Relaxed structures: In0.1875Al0.3125Ga0.5As/In0.5625Ga0.4375As0.0625P0.9375 on Al0.75Ga0.25As(001)

Each layer is strained to the substrate's lattice, and an alloy is one quasirandom cell.

Bulk In0.1875Al0.3125Ga0.5As, strained in its (001) plane (5 Al, 16 As, 8 Ga and 3 In atoms), relaxed in r2SCAN+rVV10:
32
Lattice="8.0073 0 0 0 8.0073 0 0 0 11.6126" pbc="T T T"
In 0.012 0.022 0.749
Al 0.011 3.979 0.739
Al 3.992 0.024 0.764
Ga 3.992 3.988 0.753
As 2.009 3.992 2.174
As 5.995 4.001 2.157
As 2.097 0.009 2.287
As 5.915 0 2.266
Ga 2.032 2.036 3.628
Ga 5.97 2.034 3.631
Al 2.03 5.972 3.632
Ga 5.97 5.971 3.635
As 0.009 2.087 4.976
As 0 5.91 4.996
As 3.989 2.015 5.082
As 3.998 5.995 5.103
In 0.025 0.008 6.51
Ga 3.991 0.016 6.512
Ga 0.017 3.985 6.495
Ga 3.991 3.991 6.506
As 5.999 3.918 7.874
As 5.917 0.094 7.983
As 2.015 4.002 7.956
As 2.104 8.002 8.07
Al 2.031 2.032 9.426
Ga 5.964 2.042 9.427
Al 2.041 5.97 9.435
In 5.971 5.975 9.441
As 8.002 2.096 10.792
As 3.998 2.016 10.91
As 0.101 5.907 10.887
As 3.907 6.004 11.003

Bulk In0.5625Ga0.4375As0.0625P0.9375, strained in its (001) plane (1 As, 7 Ga, 9 In and 15 P atoms), relaxed in r2SCAN+rVV10:
32
Lattice="8.0073 0 0 0 8.0073 0 0 0 11.4712" pbc="T T T"
Ga 4.045 4.041 0.668
In 7.973 4.04 0.666
Ga 4.046 7.973 0.682
In 7.964 7.968 0.676
P 2.11 0.001 2.032
P 2.105 4.003 2.004
P 5.908 4.112 2.124
P 5.893 7.898 2.15
In 5.953 2.012 3.549
Ga 5.948 5.994 3.548
In 2.065 2.02 3.555
In 2.056 5.988 3.552
P 7.893 6.012 4.885
P 0.001 1.986 5.003
P 4.12 5.916 5.036
P 4.016 2.098 5.155
Ga 4.084 4.042 6.483
In 7.924 4.036 6.462
In 4.037 7.974 6.508
In 7.962 7.965 6.503
As 2.1 4.108 7.883
P 5.899 4.006 8.004
P 2.007 7.899 7.975
P 5.986 0.004 8.087
Ga 5.958 5.996 9.348
In 2.054 1.982 9.385
Ga 5.95 2.017 9.362
Ga 2.052 6.025 9.372
P 8.003 5.998 10.57
P 7.891 2.007 10.68
P 4.015 6.012 10.761
P 4.121 1.999 10.872

A superlattice of the two layers (8 Al, 25 As, 22 Ga, 18 In and 23 P atoms), relaxed in r2SCAN:
96
Lattice="8.0073 0 0 0 8.0073 0 0 0 34.6287" pbc="T T T"
Al 7.986 4.027 0.71
In 7.987 7.986 0.738
Ga 4.024 4.025 0.754
Al 4.027 7.991 0.792
As 2.001 4.049 2.128
As 6.004 4.012 2.182
As 2.086 7.983 2.255
As 5.924 8.005 2.308
Ga 2.029 2.049 3.56
Ga 5.977 2.042 3.643
Al 2.026 5.977 3.641
Ga 5.975 5.971 3.662
As 0.03 2.093 4.959
As 0.006 5.914 5.011
As 3.97 2.021 5.059
As 3.993 5.999 5.111
In 0.033 0.02 6.508
Ga 3.983 0.026 6.51
Ga 0.025 3.982 6.492
Ga 3.983 3.989 6.503
As 6.002 3.919 7.863
As 5.917 0.099 7.975
As 2.012 4.003 7.956
As 2.102 8.004 8.076
Al 2.025 2.036 9.423
Ga 5.967 2.047 9.419
Al 2.036 5.967 9.435
In 5.977 5.975 9.439
As 8.002 2.098 10.793
As 3.995 2.027 10.889
As 0.105 5.905 10.901
As 3.904 5.991 10.995
Al 3.987 0.03 12.331
In 0.024 0.029 12.37
Al 0.018 3.971 12.364
Ga 3.988 3.978 12.371
As 5.89 0.005 13.833
As 2.013 3.967 13.816
As 5.994 3.992 13.77
As 2.13 0.026 13.887
Ga 5.952 2.009 15.229
Al 2.053 5.987 15.216
Ga 5.948 5.99 15.208
Ga 2.059 2.012 15.301
As 8.004 6.013 16.504
As 7.983 1.986 16.568
As 4.002 5.983 16.711
As 4.038 2.012 16.771
In 7.98 4.025 18.145
Ga 4.029 4.023 18.184
Ga 4.022 7.976 18.165
In 7.987 7.976 18.186
P 2.093 4.003 19.519
P 5.914 4.093 19.611
P 5.888 7.907 19.625
P 2.117 8.003 19.555
Ga 5.948 5.992 21.027
In 2.065 2.02 21.071
In 5.955 2.003 21.054
In 2.051 5.983 21.072
P 7.882 6.011 22.388
P 8.006 1.982 22.514
P 4.128 5.914 22.537
P 4.02 2.096 22.664
Ga 4.09 4.042 23.991
In 7.923 4.034 23.971
In 4.037 7.97 24.016
In 7.959 7.961 24.013
As 2.102 4.109 25.391
P 5.9 4.004 25.516
P 2.005 7.897 25.487
P 5.986 0.003 25.599
In 2.051 1.983 26.897
Ga 5.951 2.015 26.879
Ga 2.05 6.024 26.888
Ga 5.96 5.995 26.857
P 8 5.987 28.086
P 7.889 2.017 28.2
P 4.018 6.016 28.273
P 4.12 1.994 28.388
Ga 4.043 4.043 29.642
In 7.959 7.966 29.647
In 7.968 4.043 29.677
Ga 4.052 7.969 29.679
P 2.121 4.007 30.992
P 2.095 8.006 31.005
P 5.883 4.12 31.122
P 5.912 7.893 31.151
In 2.068 2.013 32.528
In 5.949 2.017 32.536
In 2.056 5.996 32.534
Ga 5.941 5.991 32.567
P 7.91 5.911 33.897
P 0.005 2.101 33.984
P 4.008 1.992 34.149
P 4.093 6.019 34.061
